Relaxed structures from a DFT study of Mn on Al's site at the antiphase boundary on (110) in RuAl (Pm-3m)

They can include metastable forms and reference structures, such as a clean host or a free molecule. Learned potentials proposed many of the starting structures, and made any amorphous part.

A guest at one site (Al65MnRu66, net moment 1.7 μB), relaxed in r2SCAN:
132
Lattice="0 8.4377 0 -8.9495 0 0 -1.4916 0.5593 23.3739" pbc="T T T"
Ru -8.935 1.801 0.946
Ru -5.962 1.801 0.946
Ru -2.974 1.809 0.946
Al -7.449 3.924 0.944
Al -4.449 3.923 0.944
Al -1.5 3.924 0.944
Ru -8.935 6.044 0.946
Ru -5.961 6.043 0.946
Ru -2.974 6.035 0.946
Mn -7.448 8.142 0.946
Al -4.47 8.142 0.944
Al -1.48 8.142 0.943
Ru -8.942 3.923 3.04
Ru -5.953 3.924 3.039
Ru -8.936 8.142 3.041
Ru -5.96 8.142 3.043
Al -7.448 1.817 3.055
Al -4.463 1.815 3.058
Al -1.484 1.816 3.057
Ru -2.974 3.923 3.054
Al -7.448 6.031 3.055
Al -4.462 6.033 3.058
Al -1.484 6.032 3.058
Ru -2.972 8.143 3.055
Ru -8.941 1.812 5.156
Ru -5.956 1.811 5.157
Ru -2.973 1.819 5.163
Al -7.448 3.924 5.159
Al -4.471 3.924 5.161
Al -1.478 3.924 5.16
Ru -8.941 6.042 5.157
Ru -5.955 6.042 5.157
Ru -2.973 6.033 5.163
Al -7.449 8.143 5.164
Al -4.455 8.143 5.179
Al -1.491 8.143 5.179
Al -7.449 1.808 7.252
Al -4.467 1.808 7.256
Al -1.482 1.807 7.257
Ru -8.941 3.918 7.279
Ru -5.958 3.918 7.28
Ru -2.975 3.918 7.28
Al -7.449 6.025 7.252
Al -4.466 6.026 7.256
Al -1.483 6.026 7.257
Ru -8.941 8.137 7.285
Ru -5.958 8.137 7.285
Ru -2.975 8.137 7.292
Al -7.448 3.951 9.316
Al -4.465 3.951 9.316
Al -1.481 3.951 9.315
Al -7.448 8.17 9.32
Al -4.467 8.17 9.324
Al -1.479 8.17 9.324
Ru -8.938 1.829 9.476
Ru -5.956 1.828 9.476
Ru -2.972 1.829 9.476
Ru -8.938 6.047 9.475
Ru -5.957 6.048 9.476
Ru -2.972 6.047 9.476
Ru -7.454 2.362 11.574
Ru -4.471 2.362 11.573
Ru -1.487 2.361 11.573
Ru -7.455 6.581 11.574
Ru -4.472 6.581 11.573
Ru -1.488 6.581 11.574
Al -8.946 4.458 11.731
Al -5.962 4.458 11.732
Al -2.979 4.457 11.732
Al -8.945 8.677 11.732
Al -5.963 8.677 11.731
Al -2.979 8.677 11.732
Al -8.944 2.383 13.792
Al -5.961 2.383 13.792
Al -2.978 2.383 13.792
Ru -7.453 4.491 13.769
Ru -4.469 4.491 13.769
Ru -1.486 4.491 13.769
Al -8.944 6.602 13.793
Al -5.961 6.602 13.792
Al -2.977 6.602 13.792
Ru -7.453 8.71 13.767
Ru -4.469 8.71 13.767
Ru -1.486 8.71 13.768
Ru -7.454 2.374 15.889
Ru -4.471 2.374 15.889
Ru -1.487 2.374 15.888
Al -8.945 4.485 15.886
Al -5.962 4.486 15.888
Al -2.978 4.486 15.888
Ru -7.454 6.592 15.888
Ru -4.471 6.593 15.889
Ru -1.487 6.593 15.888
Al -8.945 8.704 15.884
Al -5.964 8.704 15.881
Al -2.976 8.704 15.882
Al -8.945 2.375 17.996
Al -5.963 2.376 17.993
Al -2.977 2.376 17.994
Ru -7.455 4.486 18.002
Ru -4.471 4.485 18
Ru -1.486 4.486 18.001
Al -8.945 6.595 17.997
Al -5.963 6.594 17.993
Al -2.978 6.593 17.994
Ru -7.455 8.705 17.997
Ru -4.471 8.704 17.989
Ru -1.487 8.705 17.996
Ru -7.453 2.374 20.108
Ru -4.471 2.381 20.102
Ru -1.488 2.373 20.109
Al -8.945 4.487 20.112
Al -5.965 4.487 20.11
Al -2.973 4.487 20.109
Ru -7.452 6.602 20.108
Ru -4.471 6.595 20.102
Ru -1.487 6.603 20.109
Al -8.944 8.706 20.107
Al -5.953 8.706 20.092
Al -2.987 8.706 20.091
Al -8.943 2.376 22.214
Al -5.958 2.375 22.212
Al -2.978 2.375 22.212
Ru -7.448 4.484 22.223
Ru -4.467 4.484 22.208
Ru -1.488 4.484 22.224
Al -8.943 6.591 22.214
Al -5.957 6.593 22.212
Al -2.978 6.593 22.211
Ru -7.455 8.703 22.221
Ru -4.468 8.703 22.207
Ru -1.481 8.703 22.221

A guest at one site (Al65MnRu66, net moment 2.6 μB), relaxed in r2SCAN:
132
Lattice="0 8.4377 0 -8.9495 0 0 -1.4916 0.5593 23.3739" pbc="T T T"
Ru -8.939 1.817 0.946
Ru -5.959 1.816 0.946
Ru -2.974 1.817 0.947
Al -7.449 3.927 0.946
Al -4.468 3.926 0.945
Al -1.481 3.927 0.945
Ru -8.94 6.035 0.947
Ru -5.958 6.035 0.946
Ru -2.975 6.034 0.947
Al -7.449 8.145 0.945
Al -4.468 8.146 0.944
Al -1.482 8.146 0.944
Ru -2.973 8.151 3.049
Al -7.448 1.826 3.062
Al -4.468 1.824 3.058
Al -1.478 1.824 3.058
Ru -8.939 3.933 3.054
Ru -5.955 3.933 3.055
Ru -2.973 3.933 3.052
Al -7.448 6.041 3.064
Al -4.467 6.043 3.06
Al -1.479 6.043 3.059
Ru -8.938 8.152 3.053
Ru -5.957 8.152 3.053
Ru -8.94 1.822 5.169
Ru -5.955 1.823 5.17
Ru -2.972 1.83 5.157
Al -7.448 3.937 5.168
Al -4.47 3.936 5.167
Al -1.477 3.937 5.166
Ru -2.973 6.046 5.161
Ru -8.94 6.053 5.172
Ru -5.955 6.053 5.172
Al -7.448 8.155 5.166
Al -4.46 8.155 5.163
Al -1.486 8.154 5.163
Al -4.458 1.819 7.248
Al -1.489 1.819 7.248
Al -7.449 1.83 7.255
Ru -8.944 3.93 7.296
Ru -5.953 3.93 7.296
Ru -2.973 3.934 7.279
Al -7.449 6.03 7.263
Al -4.465 6.044 7.255
Al -1.483 6.044 7.255
Ru -2.974 8.146 7.284
Ru -8.917 8.155 7.317
Ru -5.982 8.155 7.317
Al -7.447 3.971 9.328
Al -4.448 3.975 9.322
Al -1.498 3.973 9.322
Al -4.466 8.185 9.33
Al -1.478 8.187 9.331
Mn -7.447 8.191 9.399
Ru -8.944 1.848 9.453
Ru -5.95 1.846 9.452
Ru -2.974 1.839 9.466
Ru -8.93 6.075 9.476
Ru -5.967 6.076 9.477
Ru -2.972 6.066 9.472
Ru -7.453 2.342 11.555
Ru -4.481 2.349 11.558
Ru -1.48 2.349 11.559
Ru -7.453 6.562 11.594
Ru -4.471 6.566 11.574
Ru -1.488 6.565 11.573
Al -8.938 4.447 11.728
Al -5.971 4.447 11.727
Al -2.979 4.445 11.73
Al -8.937 8.658 11.717
Al -5.971 8.657 11.717
Al -2.979 8.669 11.729
Al -8.943 2.365 13.784
Al -5.963 2.365 13.785
Al -2.978 2.365 13.783
Ru -7.453 4.468 13.77
Ru -4.471 4.473 13.761
Ru -1.486 4.473 13.762
Al -8.947 6.583 13.797
Al -5.959 6.584 13.798
Al -2.978 6.587 13.792
Ru -7.453 8.693 13.765
Ru -4.473 8.695 13.758
Ru -1.483 8.695 13.758
Ru -7.454 2.362 15.885
Ru -4.471 2.361 15.882
Ru -1.487 2.361 15.882
Al -8.948 4.473 15.884
Al -5.959 4.473 15.884
Al -2.979 4.472 15.88
Ru -7.454 6.579 15.888
Ru -4.469 6.581 15.888
Ru -1.49 6.581 15.887
Al -8.945 8.691 15.881
Al -5.962 8.691 15.881
Al -2.979 8.693 15.878
Al -8.946 2.367 17.989
Al -5.961 2.367 17.99
Al -2.979 2.367 17.988
Ru -7.454 4.477 17.997
Ru -4.47 4.477 17.996
Ru -1.489 4.477 17.997
Al -8.946 6.586 17.991
Al -5.962 6.586 17.992
Al -2.979 6.587 17.993
Ru -7.454 8.696 17.996
Ru -4.471 8.696 17.996
Ru -1.488 8.696 17.995
Ru -7.453 2.374 20.102
Ru -4.47 2.373 20.102
Ru -1.487 2.373 20.102
Al -8.945 4.482 20.104
Al -5.96 4.482 20.105
Al -2.978 4.482 20.105
Ru -7.454 6.592 20.103
Ru -4.471 6.593 20.104
Ru -1.487 6.593 20.103
Al -8.945 8.701 20.104
Al -5.961 8.7 20.104
Al -2.978 8.7 20.104
Al -8.943 2.374 22.21
Al -5.959 2.374 22.211
Al -2.976 2.374 22.211
Ru -7.451 4.484 22.211
Ru -4.468 4.484 22.213
Ru -1.485 4.483 22.211
Al -8.943 6.593 22.212
Al -5.96 6.593 22.212
Al -2.976 6.593 22.212
Ru -7.452 8.703 22.211
Ru -4.468 8.703 22.212
Ru -1.485 8.703 22.211

A guest at one site (Al65MnRu66, net moment 2.3 μB), relaxed in r2SCAN:
132
Lattice="0 8.4377 0 -8.9495 0 0 -1.4916 0.5593 23.3739" pbc="T T T"
Ru -8.939 1.814 0.943
Ru -5.957 1.814 0.943
Ru -2.973 1.814 0.934
Al -7.449 3.925 0.948
Al -4.466 3.925 0.945
Al -1.482 3.925 0.945
Ru -8.939 6.033 0.949
Ru -5.957 6.032 0.949
Ru -2.973 6.032 0.948
Al -7.449 8.143 0.948
Al -4.466 8.143 0.945
Al -1.482 8.143 0.945
Al -4.454 1.817 3.041
Al -1.493 1.817 3.041
Al -7.448 1.817 3.056
Ru -8.94 3.92 3.057
Ru -5.954 3.921 3.057
Ru -2.973 3.928 3.05
Al -7.448 6.036 3.062
Al -4.469 6.036 3.062
Al -1.477 6.036 3.061
Ru -2.973 8.143 3.05
Ru -8.94 8.151 3.056
Ru -5.954 8.151 3.056
Ru -8.935 1.817 5.175
Ru -5.962 1.817 5.174
Ru -2.973 1.818 5.162
Al -7.448 3.928 5.165
Al -4.463 3.925 5.163
Al -1.484 3.925 5.163
Ru -8.942 6.038 5.173
Ru -5.954 6.037 5.172
Ru -2.972 6.037 5.161
Al -7.448 8.14 5.164
Al -4.463 8.143 5.164
Al -1.484 8.144 5.163
Mn -7.449 1.812 7.241
Al -4.47 1.81 7.264
Al -1.48 1.81 7.265
Ru -8.937 3.913 7.279
Ru -5.961 3.914 7.28
Ru -2.976 3.918 7.284
Al -7.449 6.027 7.256
Al -4.45 6.029 7.256
Al -1.5 6.028 7.258
Ru -8.934 8.147 7.281
Ru -5.965 8.148 7.283
Ru -2.974 8.141 7.283
Al -7.448 3.942 9.318
Al -4.464 3.951 9.32
Al -1.482 3.951 9.32
Al -7.447 8.18 9.323
Al -4.462 8.171 9.321
Al -1.482 8.171 9.32
Ru -8.939 1.826 9.474
Ru -5.953 1.826 9.476
Ru -2.972 1.83 9.485
Ru -8.94 6.05 9.464
Ru -5.954 6.049 9.464
Ru -2.972 6.048 9.476
Ru -7.456 2.361 11.574
Ru -4.472 2.36 11.58
Ru -1.491 2.361 11.58
Ru -7.454 6.576 11.564
Ru -4.473 6.576 11.569
Ru -1.487 6.575 11.571
Al -8.946 4.454 11.731
Al -5.964 4.454 11.73
Al -2.979 4.456 11.732
Al -8.947 8.677 11.73
Al -5.963 8.676 11.73
Al -2.979 8.672 11.732
Al -8.944 2.381 13.794
Al -5.963 2.381 13.794
Al -2.977 2.381 13.795
Ru -7.452 4.49 13.767
Ru -4.47 4.49 13.767
Ru -1.486 4.49 13.768
Al -8.943 6.599 13.791
Al -5.962 6.6 13.79
Al -2.978 6.599 13.792
Ru -7.452 8.707 13.766
Ru -4.469 8.707 13.766
Ru -1.486 8.707 13.767
Ru -7.454 2.372 15.889
Ru -4.47 2.372 15.888
Ru -1.487 2.372 15.889
Al -8.945 4.484 15.884
Al -5.961 4.483 15.885
Al -2.979 4.484 15.885
Ru -7.453 6.591 15.888
Ru -4.471 6.591 15.887
Ru -1.487 6.591 15.888
Al -8.945 8.702 15.884
Al -5.962 8.703 15.884
Al -2.979 8.703 15.885
Al -8.945 2.375 17.992
Al -5.962 2.375 17.992
Al -2.979 2.375 17.992
Ru -7.455 4.485 17.998
Ru -4.471 4.485 17.998
Ru -1.487 4.485 17.998
Al -8.945 6.594 17.993
Al -5.961 6.593 17.993
Al -2.98 6.593 17.993
Ru -7.455 8.703 17.998
Ru -4.471 8.704 17.998
Ru -1.488 8.703 17.998
Ru -7.454 2.378 20.102
Ru -4.47 2.378 20.103
Ru -1.487 2.378 20.102
Al -8.944 4.486 20.106
Al -5.961 4.486 20.105
Al -2.978 4.486 20.105
Ru -7.454 6.597 20.104
Ru -4.47 6.597 20.106
Ru -1.487 6.597 20.104
Al -8.945 8.705 20.106
Al -5.961 8.706 20.105
Al -2.978 8.705 20.105
Al -8.943 2.375 22.21
Al -5.962 2.375 22.207
Al -2.973 2.375 22.207
Ru -7.451 4.485 22.211
Ru -4.468 4.484 22.212
Ru -1.484 4.485 22.211
Al -8.943 6.594 22.213
Al -5.96 6.594 22.215
Al -2.976 6.594 22.215
Ru -7.451 8.703 22.212
Ru -4.468 8.703 22.212
Ru -1.485 8.703 22.211

A guest at one site (Al65MnRu66, net moment 1.8 μB), relaxed in r2SCAN:
132
Lattice="0 8.4377 0 -8.9495 0 0 -1.4916 0.5593 23.3739" pbc="T T T"
Ru -2.975 1.815 0.945
Al -4.47 3.923 0.947
Al -1.478 3.923 0.947
Ru -2.974 6.029 0.945
Al -7.449 8.142 0.943
Al -4.457 8.142 0.93
Al -1.493 8.142 0.928
Ru -8.942 1.807 0.952
Ru -5.955 1.808 0.951
Al -7.45 3.923 0.95
Ru -8.942 6.037 0.952
Ru -5.955 6.037 0.951
Ru -2.973 3.926 3.048
Ru -2.972 8.145 3.048
Al -7.448 1.82 3.059
Al -4.462 1.816 3.058
Al -1.485 1.817 3.058
Ru -8.944 3.926 3.064
Ru -5.952 3.926 3.063
Al -7.448 6.033 3.058
Al -4.463 6.037 3.058
Al -1.484 6.035 3.058
Ru -8.935 8.145 3.061
Ru -5.962 8.145 3.061
Ru -8.934 1.806 5.163
Ru -5.962 1.806 5.163
Ru -2.973 1.813 5.165
Al -7.448 3.925 5.161
Al -4.447 3.926 5.163
Al -1.501 3.926 5.164
Ru -8.934 6.049 5.162
Ru -5.962 6.049 5.162
Ru -2.974 6.043 5.164
Mn -7.449 8.146 5.154
Al -4.471 8.145 5.163
Al -1.477 8.144 5.164
Al -7.449 1.811 7.258
Al -4.465 1.812 7.259
Al -1.484 1.813 7.259
Ru -8.942 3.921 7.267
Ru -5.956 3.922 7.267
Ru -2.975 3.922 7.284
Al -7.449 6.032 7.256
Al -4.466 6.029 7.258
Al -1.483 6.028 7.258
Ru -8.94 8.142 7.273
Ru -5.96 8.142 7.273
Ru -2.975 8.139 7.287
Al -7.447 3.954 9.309
Al -4.472 3.953 9.314
Al -1.475 3.954 9.313
Al -7.448 8.171 9.317
Al -4.456 8.173 9.333
Al -1.49 8.173 9.334
Ru -8.938 1.827 9.473
Ru -5.956 1.826 9.473
Ru -2.972 1.835 9.477
Ru -2.973 6.046 9.476
Ru -8.939 6.054 9.472
Ru -5.956 6.055 9.472
Ru -7.453 2.359 11.571
Ru -4.471 2.359 11.574
Ru -1.488 2.358 11.573
Ru -7.453 6.576 11.573
Ru -4.472 6.578 11.574
Ru -1.488 6.579 11.573
Al -8.945 4.455 11.73
Al -5.962 4.454 11.731
Al -2.978 4.454 11.73
Al -8.945 8.674 11.733
Al -5.963 8.674 11.734
Al -2.979 8.675 11.738
Al -8.943 2.381 13.791
Al -5.961 2.381 13.792
Al -2.977 2.38 13.792
Ru -7.452 4.489 13.768
Ru -4.469 4.488 13.767
Ru -1.486 4.488 13.767
Al -8.944 6.599 13.792
Al -5.961 6.599 13.793
Al -2.977 6.599 13.793
Ru -7.452 8.707 13.769
Ru -4.469 8.708 13.77
Ru -1.485 8.708 13.77
Ru -7.454 2.372 15.888
Ru -4.47 2.372 15.888
Ru -1.486 2.372 15.888
Al -8.945 4.484 15.884
Al -5.961 4.483 15.885
Al -2.979 4.484 15.886
Ru -7.454 6.59 15.889
Ru -4.471 6.591 15.888
Ru -1.487 6.59 15.888
Al -8.945 8.702 15.886
Al -5.962 8.702 15.886
Al -2.977 8.702 15.886
Al -8.945 2.373 17.993
Al -5.962 2.374 17.992
Al -2.978 2.374 17.992
Ru -7.455 4.484 17.999
Ru -4.471 4.484 18.001
Ru -1.487 4.484 17.999
Al -8.946 6.594 17.993
Al -5.962 6.593 17.993
Al -2.979 6.593 17.993
Ru -7.454 8.703 17.998
Ru -4.471 8.703 17.998
Ru -1.487 8.703 17.998
Ru -7.454 2.378 20.104
Ru -4.47 2.378 20.104
Ru -1.486 2.377 20.104
Al -8.944 4.486 20.106
Al -5.962 4.486 20.108
Al -2.977 4.486 20.108
Ru -7.454 6.596 20.104
Ru -4.47 6.596 20.105
Ru -1.487 6.596 20.104
Al -8.944 8.705 20.104
Al -5.964 8.705 20.101
Al -2.975 8.705 20.102
Al -8.943 2.374 22.218
Al -5.96 2.375 22.213
Al -2.975 2.375 22.213
Ru -7.453 4.484 22.214
Ru -4.468 4.484 22.213
Ru -1.483 4.484 22.213
Al -8.943 6.593 22.217
Al -5.96 6.592 22.213
Al -2.975 6.592 22.213
Ru -7.451 8.703 22.209
Ru -4.468 8.703 22.201
Ru -1.484 8.703 22.208

A guest at one site (Al65MnRu66, net moment 1.8 μB), relaxed in r2SCAN:
132
Lattice="0 8.4377 0 -8.9495 0 0 -1.4916 0.5593 23.3739" pbc="T T T"
Ru -8.935 1.814 0.937
Ru -5.962 1.813 0.937
Ru -2.973 1.812 0.949
Al -7.449 3.926 0.943
Al -4.464 3.923 0.945
Al -1.485 3.924 0.944
Ru -8.943 6.031 0.935
Ru -5.953 6.031 0.934
Ru -2.974 6.032 0.949
Al -7.449 8.14 0.942
Al -4.465 8.142 0.944
Al -1.483 8.142 0.944
Ru -8.941 3.92 3.046
Ru -5.955 3.919 3.046
Ru -8.94 8.147 3.046
Ru -5.955 8.148 3.046
Al -7.449 1.815 3.058
Al -4.456 1.815 3.072
Al -1.49 1.815 3.07
Ru -2.972 3.926 3.052
Al -7.447 6.034 3.052
Al -4.469 6.034 3.054
Al -1.478 6.034 3.053
Ru -2.972 8.141 3.052
Ru -8.94 1.818 5.164
Ru -5.957 1.818 5.165
Ru -2.973 1.818 5.17
Al -7.448 3.924 5.16
Al -4.466 3.926 5.164
Al -1.482 3.926 5.164
Ru -8.939 6.037 5.159
Ru -5.958 6.036 5.159
Ru -2.974 6.036 5.16
Al -7.448 8.144 5.16
Al -4.466 8.143 5.163
Al -1.482 8.143 5.164
Al -7.45 1.808 7.258
Al -4.468 1.808 7.261
Al -1.481 1.808 7.261
Ru -8.941 3.92 7.282
Ru -5.958 3.919 7.282
Ru -2.975 3.919 7.282
Al -7.449 6.027 7.257
Al -4.467 6.027 7.255
Al -1.483 6.027 7.255
Ru -8.94 8.137 7.282
Ru -5.958 8.138 7.282
Ru -2.974 8.138 7.282
Al -7.448 3.953 9.318
Al -4.465 3.952 9.318
Al -1.481 3.953 9.319
Al -7.447 8.171 9.318
Al -4.464 8.17 9.319
Al -1.482 8.171 9.318
Ru -8.938 1.829 9.476
Ru -5.955 1.829 9.476
Ru -2.972 1.829 9.476
Ru -8.938 6.05 9.475
Ru -5.955 6.049 9.476
Ru -2.972 6.048 9.476
Ru -7.455 2.361 11.573
Ru -4.472 2.361 11.573
Ru -1.488 2.361 11.573
Ru -7.455 6.578 11.574
Ru -4.472 6.58 11.574
Ru -1.488 6.579 11.574
Al -8.946 4.457 11.732
Al -5.962 4.457 11.732
Al -2.98 4.458 11.731
Al -8.946 8.676 11.731
Al -5.963 8.675 11.731
Al -2.979 8.676 11.732
Al -8.944 2.382 13.792
Al -5.963 2.382 13.789
Al -2.976 2.382 13.789
Ru -7.453 4.491 13.768
Ru -4.469 4.49 13.768
Ru -1.486 4.49 13.768
Al -8.945 6.601 13.793
Al -5.961 6.601 13.795
Al -2.977 6.602 13.794
Ru -7.452 8.709 13.768
Ru -4.469 8.709 13.768
Ru -1.485 8.709 13.768
Ru -7.453 2.373 15.886
Ru -4.47 2.373 15.88
Ru -1.487 2.373 15.885
Al -8.945 4.484 15.89
Al -5.962 4.485 15.886
Al -2.978 4.486 15.887
Ru -7.455 6.592 15.891
Ru -4.47 6.592 15.89
Ru -1.486 6.592 15.89
Al -8.945 8.704 15.889
Al -5.962 8.703 15.886
Al -2.978 8.703 15.886
Al -8.944 2.375 17.992
Al -5.954 2.375 17.979
Al -2.988 2.375 17.978
Ru -7.454 4.481 18.004
Ru -4.472 4.487 17.998
Ru -1.488 4.48 18.004
Al -8.946 6.594 17.998
Al -5.966 6.594 17.996
Al -2.975 6.594 17.996
Ru -7.453 8.709 18.003
Ru -4.472 8.702 17.998
Ru -1.489 8.71 18.004
Ru -7.458 2.377 20.113
Ru -4.471 2.378 20.1
Ru -1.482 2.377 20.112
Al -8.944 4.488 20.108
Al -5.96 4.486 20.106
Al -2.979 4.486 20.106
Ru -7.45 6.597 20.114
Ru -4.469 6.596 20.101
Ru -1.491 6.597 20.115
Al -8.944 8.702 20.107
Al -5.958 8.704 20.106
Al -2.98 8.705 20.105
Mn -8.942 2.375 22.212
Al -5.964 2.375 22.212
Al -2.971 2.375 22.211
Ru -7.456 4.473 22.213
Ru -4.469 4.48 22.212
Ru -1.479 4.473 22.212
Al -8.942 6.594 22.212
Al -5.942 6.594 22.212
Al -2.994 6.593 22.212
Ru -7.456 8.715 22.211
Ru -4.467 8.708 22.212
Ru -1.479 8.714 22.211
